Relaxed surfaces of Hf2GaC (P63/mmc)

Miller indices refer to the conventional cell with roughly a = 3.3 Å, c = 14.1 Å. A slab's termination, or an adsorbate's site, needn't be the most stable one. Unless it was free, the lattice is the bulk crystal's, which may come from another functional.

A (0001) slab with Ga beyond the crystal's formula (2 C, 3 Ga and 4 Hf atoms), relaxed in r2SCAN:
9
Lattice="3.2786 0 0 -1.6393 2.8394 0 0 0 28.9287" pbc="T T F"
Ga 1.639 0.946 7.54
Hf 0 1.893 9.71
C 0 0 10.995
Hf 1.639 0.946 12.222
Ga 0 1.893 14.464
Hf 1.639 0.946 16.707
C 0 0 17.934
Hf 0 1.893 19.219
Ga 1.639 0.946 21.388

A (0001) slab with CHf2 beyond the crystal's formula (3 C, 2 Ga and 6 Hf atoms), relaxed in r2SCAN:
11
Lattice="3.2786 0 0 -1.6393 2.8394 0 0 0 31.419" pbc="T T F"
Hf 1.639 0.946 7.478
C 0 0 8.734
Hf 0 1.893 9.978
Ga 1.639 0.946 12.223
Hf 0 1.893 14.464
C 0 0 15.71
Hf 1.639 0.946 16.955
Ga 0 1.893 19.196
Hf 1.639 0.946 21.441
C 0 0 22.685
Hf 0 1.893 23.941

A (0001) slab (4 C, 4 Ga and 8 Hf atoms), relaxed in r2SCAN:
16
Lattice="3.2786 0 0 0 5.6787 0 0 0 28.9287" pbc="T T F"
Ga 1.639 1.608 7.581
Hf 0 1.817 9.725
Hf 1.639 4.606 9.673
C 1.639 2.759 11.032
C 0 5.574 10.952
Hf 1.639 0.847 12.217
Hf 0 3.699 12.221
Ga 0 1.805 14.46
Ga 1.639 4.644 14.468
Hf 1.639 0.86 16.708
Hf 0 3.686 16.712
C 0 5.598 17.897
C 1.639 2.734 17.977
Hf 1.639 4.657 19.204
Hf 0 1.767 19.256
Ga 0 4.448 21.348
